Relaxed structures from a DFT study of AlI adsorbed on Al/Rh-terminated RhAl(110)

They can include metastable forms and reference structures, such as a clean host or a free molecule. Learned potentials proposed many of the starting structures, and made any amorphous part.

A slab (Al33IRh32), relaxed in rev-vdW-DF2 with the first 32 atoms held:
66
Lattice="10.3569 0 0 -3.4523 9.7646 0 0 0 25" pbc="T T F"
Rh 0.863 1.221 6
Al 3.452 1.221 6
Rh 6.042 1.221 6
Al 8.631 1.221 6
Al 0 3.662 6
Rh 2.589 3.662 6
Al 5.178 3.662 6
Rh 7.768 3.662 6
Rh -0.863 6.103 6
Al 1.726 6.103 6
Rh 4.315 6.103 6
Al 6.905 6.103 6
Al -1.726 8.544 6
Rh 0.863 8.544 6
Al 3.452 8.544 6
Rh 6.042 8.544 6
Al 0 0 8.114
Rh 2.589 0 8.114
Al 5.178 0 8.114
Rh 7.768 0 8.114
Rh -0.863 2.441 8.114
Al 1.726 2.441 8.114
Rh 4.315 2.441 8.114
Al 6.905 2.441 8.114
Al -1.726 4.882 8.114
Rh 0.863 4.882 8.114
Al 3.452 4.882 8.114
Rh 6.042 4.882 8.114
Rh -2.589 7.324 8.114
Al 0 7.324 8.114
Rh 2.589 7.324 8.114
Al 5.179 7.324 8.114
Rh 0.877 1.215 10.194
Al 3.46 1.231 10.25
Rh 6.035 1.224 10.185
Al 8.625 1.224 10.243
Al 0 3.662 10.242
Rh 2.595 3.657 10.185
Rh 7.763 3.666 10.185
Rh -0.877 6.109 10.194
Al 1.732 6.099 10.243
Rh 4.322 6.1 10.185
Al 3.452 8.544 10.242
Rh 6.052 8.533 10.194
Rh 0.853 8.555 10.194
Al 5.178 3.662 10.256
Al 6.897 6.092 10.25
Al -1.726 8.544 10.261
Rh 7.747 0.002 12.242
Rh 9.485 2.46 12.242
Rh 0.872 4.864 12.242
Rh 2.61 7.321 12.242
Rh 4.309 2.432 12.265
Rh 6.048 4.891 12.265
Rh -2.574 7.345 12.326
Rh -0.879 9.744 12.326
Al 10.299 0.041 12.377
Al 6.905 2.441 12.436
Al 3.452 4.883 12.436
Al 0.058 7.283 12.374
Al 1.723 2.426 12.476
Al -1.722 4.898 12.477
Al 5.192 7.332 12.476
Al 1.712 9.756 12.477
Al -1.731 8.548 14.268
I -1.725 8.532 16.751

A slab (Al33IRh32), relaxed in rev-vdW-DF2 with the first 32 atoms held:
66
Lattice="10.3569 0 0 -3.4523 9.7646 0 0 0 25" pbc="T T F"
Rh 0.863 1.221 6
Al 3.452 1.221 6
Rh 6.042 1.221 6
Al 8.631 1.221 6
Al 0 3.662 6
Rh 2.589 3.662 6
Al 5.178 3.662 6
Rh 7.768 3.662 6
Rh -0.863 6.103 6
Al 1.726 6.103 6
Rh 4.315 6.103 6
Al 6.905 6.103 6
Al -1.726 8.544 6
Rh 0.863 8.544 6
Al 3.452 8.544 6
Rh 6.042 8.544 6
Al 0 0 8.114
Rh 2.589 0 8.114
Al 5.178 0 8.114
Rh 7.768 0 8.114
Rh -0.863 2.441 8.114
Al 1.726 2.441 8.114
Rh 4.315 2.441 8.114
Al 6.905 2.441 8.114
Al -1.726 4.882 8.114
Rh 0.863 4.882 8.114
Al 3.452 4.882 8.114
Rh 6.042 4.882 8.114
Rh -2.589 7.324 8.114
Al 0 7.324 8.114
Rh 2.589 7.324 8.114
Al 5.179 7.324 8.114
Rh 0.84 1.238 10.204
Al 3.445 1.224 10.241
Rh 6.061 1.201 10.205
Rh 7.792 3.647 10.204
Al 0.015 3.684 10.245
Rh 2.589 3.666 10.183
Al 5.174 3.666 10.239
Rh -0.859 6.104 10.183
Rh 4.309 6.108 10.181
Al 6.91 6.097 10.241
Al -1.721 8.541 10.239
Rh 0.87 8.54 10.181
Al 3.445 8.534 10.245
Rh 6.016 8.555 10.205
Al 8.624 1.212 10.276
Al 1.724 6.1 10.257
Rh 4.304 2.444 12.245
Rh 6.036 4.888 12.242
Rh -2.583 7.314 12.245
Rh -0.857 9.761 12.242
Rh -0.862 2.444 12.338
Rh 0.86 4.878 12.269
Rh 2.59 7.325 12.257
Al 5.126 0.013 12.393
Al 6.842 2.491 12.368
Al 5.208 7.279 12.393
Al -3.385 9.723 12.367
Rh 4.303 9.746 12.381
Al 1.747 2.443 12.452
Al -1.731 4.903 12.451
Al 3.452 4.876 12.451
Al -0.006 7.321 12.452
Al 8.778 1.431 14.303
I 3.898 9.173 15.206
